Relaxed structures from a DFT study of the N vacancy at the threading edge (a-type) dislocation in AlN (P63mc)

They can include metastable forms and reference structures, such as a clean host or a free molecule. Learned potentials proposed many of the starting structures, and made any amorphous part.

The defect in the dipole's cell (Al340N339, charge -1), relaxed in r2SCAN:
679
Lattice="26.4386 0 -0.0002 1.6211 26.9622 -0.0001 0 0 9.9566" pbc="T T T"
Al 24.247 21.624 0.091
N 8.995 9.061 1.822
N 22.222 16.261 1.828
N 25.109 16.379 1.844
N 21.014 19.106 1.831
N 22.18 0.143 1.907
N 18.908 0.175 1.903
N 25.499 0.269 1.903
N 2.381 0.437 1.901
N 15.581 0.372 1.899
N 5.695 0.608 1.901
N 12.262 0.577 1.899
N 8.978 0.677 1.901
N 20.565 2.815 1.898
N 23.799 2.828 1.9
N 0.64 2.943 1.899
N 17.323 2.897 1.899
N 3.956 3.112 1.9
N 14.018 3.081 1.9
N 7.315 3.316 1.903
N 10.663 3.305 1.902
N 19.01 5.518 1.894
N 22.185 5.479 1.893
N 25.372 5.522 1.895
N 2.163 5.65 1.899
N 15.808 5.637 1.899
N 5.461 5.866 1.908
N 12.523 5.858 1.907
N 8.992 6.252 1.934
N 20.665 8.192 1.883
N 23.726 8.186 1.882
N 17.626 8.289 1.884
N 26.781 8.274 1.883
N 3.345 8.46 1.881
N 14.639 8.467 1.881
N 6.222 8.749 1.858
N 11.767 8.749 1.858
N 22.201 10.889 1.87
N 25.186 10.938 1.871
N 19.224 10.967 1.874
N 1.698 11.112 1.875
N 16.285 11.145 1.877
N 4.601 11.367 1.872
N 13.385 11.378 1.873
N 7.497 11.617 1.859
N 10.492 11.619 1.859
N 20.735 13.633 1.86
N 23.682 13.595 1.854
N 17.82 13.825 1.872
N 26.61 13.763 1.866
N 3.073 14.017 1.874
N 14.911 14.045 1.875
N 6 14.23 1.871
N 11.986 14.241 1.871
N 8.994 14.306 1.87
N 19.346 16.486 1.858
N 1.546 16.675 1.868
N 16.439 16.72 1.872
N 4.488 16.872 1.874
N 13.493 16.895 1.875
N 7.483 16.977 1.876
N 10.498 16.984 1.876
N 26.292 19.309 1.863
N 18.078 19.376 1.865
N 2.868 19.502 1.88
N 15.08 19.546 1.878
N 5.915 19.627 1.883
N 12.044 19.649 1.881
N 8.982 19.677 1.883
N 20.046 21.928 1.879
N 16.852 22.14 1.888
N 27.469 22.051 1.903
N 4.222 22.219 1.894
N 7.393 22.317 1.891
N 10.549 22.336 1.889
N 13.698 22.275 1.888
N 22.143 24.382 1.915
N 18.742 24.631 1.897
N 25.558 24.553 1.905
N 2.446 24.734 1.902
N 15.438 24.838 1.895
N 5.726 24.893 1.897
N 8.968 24.98 1.896
N 12.192 24.962 1.895
N 24.258 21.839 1.965
Al 22.406 18.028 2.402
Al 24.924 18.18 2.405
Al 18.934 1.988 2.476
Al 22.181 1.952 2.478
Al 25.461 2.059 2.479
Al 2.329 2.225 2.48
Al 15.636 2.168 2.477
Al 5.663 2.407 2.479
Al 12.307 2.379 2.478
Al 8.986 2.488 2.478
Al 20.589 4.614 2.478
Al 23.785 4.626 2.479
Al 0.574 4.732 2.481
Al 17.386 4.697 2.479
Al 3.848 4.896 2.484
Al 14.127 4.872 2.482
Al 7.211 5.103 2.502
Al 10.773 5.095 2.502
Al 19.114 7.316 2.48
Al 22.194 7.276 2.479
Al 25.282 7.318 2.481
Al 1.913 7.439 2.484
Al 16.063 7.433 2.483
Al 4.914 7.629 2.487
Al 13.073 7.624 2.486
Al 7.739 7.934 2.493
Al 10.249 7.931 2.493
Al 20.692 9.985 2.476
Al 23.708 9.978 2.475
Al 17.702 10.087 2.478
Al 26.712 10.07 2.477
Al 3.232 10.256 2.478
Al 14.756 10.269 2.478
Al 6.131 10.524 2.476
Al 11.857 10.525 2.475
Al 8.995 10.759 2.474
Al 22.202 12.671 2.467
Al 25.188 12.723 2.468
Al 19.231 12.756 2.471
Al 1.69 12.908 2.473
Al 16.302 12.946 2.474
Al 4.597 13.156 2.475
Al 13.391 13.168 2.475
Al 7.512 13.367 2.479
Al 10.475 13.37 2.479
Al 20.737 15.41 2.46
Al 23.695 15.362 2.451
Al 17.829 15.623 2.468
Al 26.618 15.555 2.462
Al 3.07 15.815 2.472
Al 14.917 15.841 2.473
Al 6.008 16.006 2.478
Al 11.974 16.016 2.478
Al 8.991 16.076 2.479
Al 19.458 18.266 2.452
Al 1.419 18.47 2.463
Al 16.527 18.517 2.468
Al 4.421 18.657 2.475
Al 13.535 18.681 2.474
Al 7.458 18.758 2.477
Al 10.505 18.765 2.477
Al 21.359 20.778 2.521
Al 25.895 21.079 2.458
Al 18.36 21.153 2.463
Al 2.667 21.281 2.471
Al 15.235 21.331 2.471
Al 5.829 21.41 2.476
Al 12.106 21.434 2.474
Al 8.973 21.462 2.476
Al 23.929 23.574 2.459
Al 20.369 23.705 2.465
Al 27.265 23.828 2.47
Al 17.035 23.922 2.469
Al 4.119 24.001 2.475
Al 7.362 24.105 2.476
Al 10.573 24.127 2.475
Al 13.785 24.064 2.472
Al 22.166 26.225 2.473
Al 25.49 26.338 2.472
Al 18.824 26.424 2.473
Al 2.375 26.518 2.478
Al 15.502 26.631 2.474
Al 5.689 26.683 2.477
Al 8.968 26.777 2.476
Al 12.221 26.76 2.475
N 7.708 7.843 4.345
N 10.28 7.841 4.345
N 8.995 10.728 4.331
N 23.7 15.339 4.334
N 20.707 15.369 4.339
N 26.642 15.524 4.347
N 22.217 17.949 4.287
N 25.083 18.137 4.313
N 19.387 18.238 4.326
N 21.455 20.777 4.343
N 18.929 2.013 4.39
N 22.183 1.981 4.39
N 25.465 2.094 4.388
N 15.633 2.196 4.389
N 2.333 2.257 4.39
N 5.669 2.436 4.393
N 12.302 2.406 4.392
N 8.986 2.512 4.393
N 20.59 4.628 4.383
N 23.786 4.644 4.383
N 17.388 4.711 4.385
N 0.573 4.753 4.384
N 3.846 4.919 4.389
N 14.13 4.891 4.389
N 7.229 5.136 4.396
N 10.756 5.127 4.396
N 19.118 7.312 4.373
N 22.194 7.276 4.373
N 25.278 7.318 4.372
N 1.9 7.433 4.371
N 16.077 7.422 4.372
N 4.883 7.604 4.365
N 13.104 7.598 4.365
N 20.689 9.972 4.364
N 23.709 9.967 4.364
N 17.695 10.068 4.366
N 26.718 10.055 4.365
N 3.239 10.235 4.366
N 14.75 10.246 4.367
N 6.137 10.494 4.356
N 11.853 10.495 4.356
N 19.213 12.73 4.357
N 22.199 12.653 4.353
N 25.199 12.703 4.354
N 1.709 12.883 4.361
N 16.284 12.919 4.364
N 4.615 13.13 4.362
N 13.375 13.144 4.363
N 7.522 13.345 4.353
N 10.467 13.348 4.354
N 17.803 15.592 4.355
N 3.092 15.788 4.362
N 14.898 15.817 4.364
N 6.022 15.988 4.363
N 11.964 15.999 4.363
N 8.992 16.062 4.362
N 1.478 18.451 4.353
N 16.499 18.499 4.361
N 4.444 18.646 4.368
N 13.524 18.67 4.368
N 7.466 18.752 4.37
N 10.504 18.759 4.37
N 25.941 21.063 4.379
N 18.376 21.153 4.371
N 2.675 21.286 4.381
N 15.24 21.333 4.377
N 5.833 21.417 4.38
N 12.108 21.438 4.378
N 8.976 21.468 4.378
N 20.374 23.725 4.386
N 23.915 23.677 4.392
N 17.038 23.941 4.384
N 27.267 23.864 4.394
N 4.123 24.026 4.388
N 7.366 24.123 4.385
N 10.576 24.142 4.383
N 13.786 24.08 4.383
N 22.162 26.263 4.398
N 25.494 26.392 4.39
N 18.821 26.456 4.389
N 2.38 26.555 4.391
N 5.694 26.713 4.39
N 15.498 26.658 4.388
N 8.971 26.8 4.388
N 12.22 26.782 4.387
Al 5.446 5.875 4.943
Al 12.537 5.864 4.942
Al 8.99 6.307 4.863
Al 8.995 9.002 4.944
Al 22.209 16.234 4.949
Al 25.12 16.368 4.947
Al 19.331 16.464 4.95
Al 20.925 19.083 4.92
Al 20.097 21.916 4.934
Al 18.909 0.2 4.964
Al 22.185 0.169 4.967
Al 25.5 0.3 4.971
Al 15.583 0.396 4.963
Al 2.379 0.465 4.968
Al 5.695 0.629 4.965
Al 12.263 0.598 4.963
Al 8.979 0.694 4.963
Al 20.567 2.831 4.965
Al 23.802 2.849 4.966
Al 17.324 2.916 4.963
Al 0.639 2.968 4.966
Al 3.954 3.137 4.963
Al 14.02 3.103 4.961
Al 7.314 3.34 4.957
Al 10.664 3.329 4.956
Al 19.016 5.526 4.963
Al 22.187 5.489 4.964
Al 25.369 5.535 4.963
Al 15.819 5.645 4.958
Al 2.152 5.663 4.96
Al 20.667 8.189 4.965
Al 23.726 8.186 4.964
Al 17.63 8.28 4.965
Al 26.777 8.272 4.965
Al 3.338 8.448 4.966
Al 14.646 8.451 4.966
Al 6.225 8.715 4.958
Al 11.763 8.713 4.958
Al 22.201 10.882 4.963
Al 25.192 10.931 4.963
Al 19.218 10.953 4.964
Al 1.707 11.098 4.965
Al 16.277 11.125 4.964
Al 4.613 11.345 4.964
Al 13.373 11.354 4.964
Al 7.508 11.589 4.963
Al 10.48 11.59 4.963
Al 20.726 13.613 4.959
Al 23.688 13.588 4.957
Al 17.807 13.803 4.959
Al 26.622 13.75 4.959
Al 3.088 13.998 4.962
Al 14.897 14.022 4.963
Al 6.012 14.211 4.965
Al 11.972 14.22 4.965
Al 8.993 14.29 4.965
Al 1.558 16.659 4.96
Al 16.427 16.699 4.96
Al 4.496 16.858 4.967
Al 13.483 16.878 4.966
Al 7.484 16.968 4.967
Al 10.494 16.974 4.967
Al 26.364 19.292 4.97
Al 18.057 19.359 4.956
Al 2.884 19.494 4.969
Al 15.074 19.536 4.964
Al 5.918 19.624 4.969
Al 12.042 19.643 4.967
Al 8.981 19.675 4.968
Al 24.417 21.989 5.038
Al 16.872 22.143 4.958
Al 27.471 22.07 4.978
Al 4.214 22.23 4.971
Al 7.39 22.326 4.968
Al 10.55 22.343 4.967
Al 13.705 22.281 4.965
Al 22.158 24.42 4.971
Al 25.562 24.606 4.99
Al 18.756 24.65 4.963
Al 2.439 24.76 4.972
Al 5.722 24.913 4.968
Al 15.444 24.855 4.964
Al 8.967 24.995 4.966
Al 12.194 24.976 4.965
Al 23.588 18.804 5.061
N 6.222 8.749 6.836
N 11.767 8.748 6.836
N 8.995 9.061 6.8
N 22.201 10.891 6.849
N 25.186 10.941 6.85
N 4.601 11.366 6.85
N 7.497 11.616 6.837
N 10.491 11.619 6.837
N 20.731 13.628 6.838
N 23.681 13.603 6.833
N 17.815 13.817 6.848
N 26.609 13.767 6.843
N 6.001 14.229 6.849
N 11.985 14.24 6.85
N 8.993 14.305 6.848
N 22.207 16.262 6.815
N 25.11 16.395 6.819
N 19.323 16.469 6.834
N 1.555 16.673 6.848
N 23.587 19.012 6.813
N 20.858 19.055 6.781
N 26.399 19.315 6.839
N 18.022 19.377 6.847
N 20.026 21.927 6.826
N 24.362 21.904 6.822
N 22.182 0.145 6.884
N 18.91 0.175 6.883
N 25.501 0.275 6.883
N 2.382 0.44 6.879
N 15.582 0.372 6.877
N 5.696 0.609 6.878
N 12.262 0.578 6.877
N 8.978 0.677 6.879
N 20.565 2.815 6.877
N 23.799 2.83 6.878
N 0.641 2.945 6.878
N 17.323 2.896 6.878
N 3.957 3.113 6.879
N 14.018 3.081 6.878
N 7.315 3.316 6.881
N 10.663 3.305 6.881
N 19.01 5.518 6.873
N 22.185 5.48 6.871
N 25.372 5.523 6.873
N 15.808 5.637 6.878
N 2.163 5.651 6.878
N 5.461 5.867 6.886
N 12.523 5.858 6.885
N 8.992 6.252 6.912
N 20.665 8.192 6.861
N 23.726 8.187 6.861
N 17.625 8.288 6.862
N 26.78 8.276 6.862
N 3.345 8.46 6.859
N 14.638 8.466 6.86
N 19.223 10.964 6.852
N 1.698 11.113 6.853
N 16.284 11.142 6.855
N 13.384 11.377 6.851
N 3.074 14.015 6.851
N 14.909 14.043 6.853
N 16.428 16.717 6.851
N 4.493 16.871 6.853
N 13.488 16.894 6.854
N 7.484 16.977 6.854
N 10.497 16.984 6.854
N 2.906 19.506 6.855
N 15.058 19.549 6.854
N 5.928 19.628 6.859
N 12.037 19.65 6.859
N 8.983 19.678 6.86
N 16.845 22.143 6.857
N 27.494 22.062 6.864
N 4.23 22.222 6.868
N 7.395 22.318 6.868
N 10.548 22.338 6.867
N 13.695 22.277 6.864
N 22.146 24.377 6.897
N 18.743 24.629 6.876
N 25.569 24.574 6.899
N 2.451 24.74 6.878
N 15.437 24.839 6.872
N 5.728 24.895 6.875
N 8.968 24.981 6.874
N 12.192 24.963 6.873
Al 22.202 12.674 7.446
Al 25.186 12.727 7.448
Al 20.722 15.401 7.443
Al 23.693 15.376 7.434
Al 17.813 15.609 7.447
Al 26.618 15.557 7.446
Al 22.235 18.016 7.433
Al 19.367 18.244 7.448
Al 25.061 18.185 7.436
Al 16.49 18.515 7.45
Al 25.932 21.075 7.448
Al 18.341 21.152 7.442
Al 15.229 21.332 7.446
Al 20.366 23.688 7.448
Al 17.033 23.922 7.446
Al 13.784 24.065 7.45
Al 18.934 1.986 7.456
Al 22.18 1.952 7.457
Al 25.461 2.062 7.46
Al 2.33 2.226 7.459
Al 15.637 2.168 7.455
Al 5.663 2.407 7.457
Al 12.307 2.38 7.456
Al 8.986 2.489 7.456
Al 20.589 4.614 7.457
Al 23.785 4.627 7.458
Al 0.574 4.733 7.46
Al 17.386 4.696 7.457
Al 3.849 4.897 7.462
Al 14.127 4.871 7.46
Al 7.211 5.103 7.481
Al 10.773 5.095 7.48
Al 19.114 7.316 7.459
Al 22.194 7.276 7.457
Al 25.281 7.319 7.459
Al 1.913 7.44 7.463
Al 16.063 7.432 7.461
Al 4.914 7.629 7.465
Al 13.073 7.623 7.464
Al 7.739 7.934 7.471
Al 10.249 7.931 7.471
Al 20.693 9.985 7.454
Al 23.708 9.979 7.454
Al 17.701 10.085 7.457
Al 26.711 10.071 7.456
Al 3.231 10.257 7.457
Al 14.755 10.267 7.456
Al 6.131 10.523 7.454
Al 11.857 10.524 7.454
Al 8.994 10.758 7.453
Al 19.227 12.752 7.451
Al 1.689 12.909 7.452
Al 16.298 12.941 7.452
Al 4.598 13.154 7.454
Al 13.389 13.167 7.454
Al 7.513 13.366 7.457
Al 10.474 13.369 7.457
Al 3.076 15.81 7.452
Al 14.908 15.838 7.452
Al 6.011 16.004 7.457
Al 11.971 16.015 7.456
Al 8.991 16.075 7.457
Al 1.479 18.471 7.458
Al 4.443 18.657 7.457
Al 13.522 18.681 7.454
Al 7.465 18.758 7.456
Al 10.503 18.765 7.456
Al 21.258 20.7 7.48
Al 2.68 21.283 7.452
Al 5.834 21.411 7.453
Al 12.104 21.435 7.451
Al 8.974 21.462 7.453
Al 23.937 23.556 7.487
Al 27.275 23.829 7.457
Al 4.122 24.003 7.454
Al 7.363 24.106 7.453
Al 10.573 24.127 7.453
Al 22.168 26.22 7.456
Al 25.491 26.347 7.47
Al 18.825 26.422 7.451
Al 2.377 26.52 7.458
Al 15.502 26.631 7.451
Al 5.689 26.685 7.455
Al 8.968 26.778 7.454
Al 12.221 26.761 7.452
N 1.899 7.432 9.349
N 4.883 7.604 9.343
N 13.104 7.598 9.344
N 7.708 7.843 9.323
N 10.28 7.841 9.323
N 20.689 9.972 9.343
N 23.709 9.967 9.342
N 17.696 10.069 9.345
N 26.717 10.054 9.343
N 3.239 10.235 9.344
N 14.75 10.245 9.345
N 6.137 10.493 9.334
N 11.853 10.495 9.335
N 8.995 10.728 9.309
N 19.217 12.734 9.337
N 22.2 12.654 9.331
N 25.197 12.703 9.332
N 1.708 12.882 9.339
N 16.284 12.918 9.343
N 4.615 13.13 9.341
N 13.375 13.143 9.342
N 7.522 13.345 9.332
N 10.467 13.348 9.332
N 23.7 15.341 9.309
N 20.72 15.383 9.32
N 26.638 15.521 9.328
N 17.802 15.587 9.336
N 3.092 15.786 9.341
N 14.897 15.816 9.343
N 6.022 15.987 9.341
N 11.963 15.998 9.342
N 8.992 16.062 9.341
N 22.248 17.993 9.298
N 25.091 18.116 9.302
N 19.378 18.227 9.332
N 1.487 18.448 9.348
N 16.491 18.497 9.343
N 4.449 18.646 9.35
N 13.521 18.669 9.348
N 7.468 18.752 9.35
N 10.503 18.759 9.349
N 21.244 20.764 9.26
N 26.046 21.083 9.347
N 18.931 2.008 9.368
N 22.183 1.971 9.37
N 25.46 2.082 9.369
N 15.632 2.197 9.367
N 2.332 2.257 9.368
N 5.669 2.436 9.372
N 12.302 2.408 9.371
N 8.986 2.513 9.371
N 20.591 4.625 9.362
N 23.786 4.64 9.362
N 0.571 4.749 9.363
N 17.389 4.71 9.363
N 3.845 4.919 9.367
N 14.13 4.892 9.367
N 7.228 5.137 9.375
N 10.756 5.128 9.374
N 19.119 7.311 9.351
N 22.194 7.275 9.351
N 25.278 7.317 9.351
N 16.077 7.421 9.35
N 18.314 21.164 9.353
N 2.705 21.29 9.362
N 15.22 21.334 9.354
N 5.841 21.418 9.358
N 12.103 21.438 9.355
N 8.977 21.468 9.357
N 23.891 23.547 9.407
N 20.35 23.722 9.369
N 17.027 23.946 9.363
N 27.284 23.865 9.374
N 4.129 24.028 9.367
N 7.367 24.124 9.363
N 10.575 24.142 9.362
N 13.782 24.082 9.362
N 22.165 26.241 9.378
N 25.482 26.353 9.381
N 18.817 26.458 9.366
N 2.382 26.555 9.37
N 5.695 26.715 9.368
N 15.496 26.661 9.366
N 8.971 26.801 9.367
N 12.22 26.784 9.366
Al 8.99 6.308 9.841
Al 23.617 19.15 9.801
Al 18.912 0.19 9.94
Al 22.185 0.153 9.946
Al 25.491 0.28 9.948
Al 15.582 0.398 9.941
Al 2.379 0.464 9.946
Al 5.695 0.63 9.943
Al 12.262 0.599 9.941
Al 8.978 0.695 9.941
Al 20.568 2.826 9.943
Al 23.8 2.844 9.944
Al 17.325 2.914 9.941
Al 0.636 2.962 9.944
Al 3.953 3.137 9.942
Al 14.02 3.104 9.939
Al 7.314 3.34 9.935
Al 10.663 3.33 9.934
Al 19.017 5.524 9.941
Al 22.187 5.487 9.942
Al 25.368 5.533 9.941
Al 15.82 5.645 9.936
Al 2.151 5.661 9.938
Al 5.445 5.875 9.921
Al 12.537 5.864 9.92
Al 20.667 8.189 9.943
Al 23.726 8.185 9.942
Al 17.63 8.28 9.944
Al 26.777 8.271 9.943
Al 3.338 8.447 9.945
Al 14.646 8.45 9.944
Al 6.225 8.715 9.936
Al 11.763 8.713 9.936
Al 8.995 9.002 9.922
Al 22.201 10.884 9.941
Al 25.191 10.931 9.941
Al 19.22 10.955 9.942
Al 1.706 11.098 9.943
Al 16.277 11.124 9.943
Al 4.612 11.345 9.942
Al 13.373 11.354 9.942
Al 7.508 11.589 9.941
Al 10.48 11.59 9.941
Al 20.732 13.623 9.937
Al 23.687 13.593 9.933
Al 17.807 13.801 9.94
Al 26.62 13.751 9.938
Al 3.086 13.997 9.941
Al 14.897 14.022 9.942
Al 6.012 14.211 9.944
Al 11.973 14.22 9.944
Al 8.993 14.29 9.943
Al 22.23 16.27 9.924
Al 25.109 16.382 9.927
Al 19.332 16.457 9.933
Al 1.553 16.656 9.937
Al 16.428 16.698 9.939
Al 4.494 16.857 9.945
Al 13.483 16.878 9.945
Al 7.484 16.967 9.946
Al 10.494 16.973 9.946
Al 20.924 19.096 9.908
Al 26.35 19.308 9.929
Al 18.05 19.365 9.932
Al 2.887 19.499 9.949
Al 15.07 19.537 9.945
Al 5.92 19.625 9.949
Al 12.04 19.644 9.947
Al 8.981 19.675 9.948
Al 20.025 21.918 9.915
Al 16.841 22.15 9.942
Al 4.226 22.232 9.95
Al 7.393 22.326 9.947
Al 10.548 22.344 9.946
Al 13.696 22.282 9.944
Al 22.163 24.377 9.94
Al 18.747 24.655 9.938
Al 2.44 24.76 9.949
Al 5.724 24.915 9.947
Al 15.439 24.86 9.942
Al 8.968 24.996 9.945
Al 12.193 24.978 9.943
Al 27.488 22.071 9.952
Al 25.531 24.519 9.95
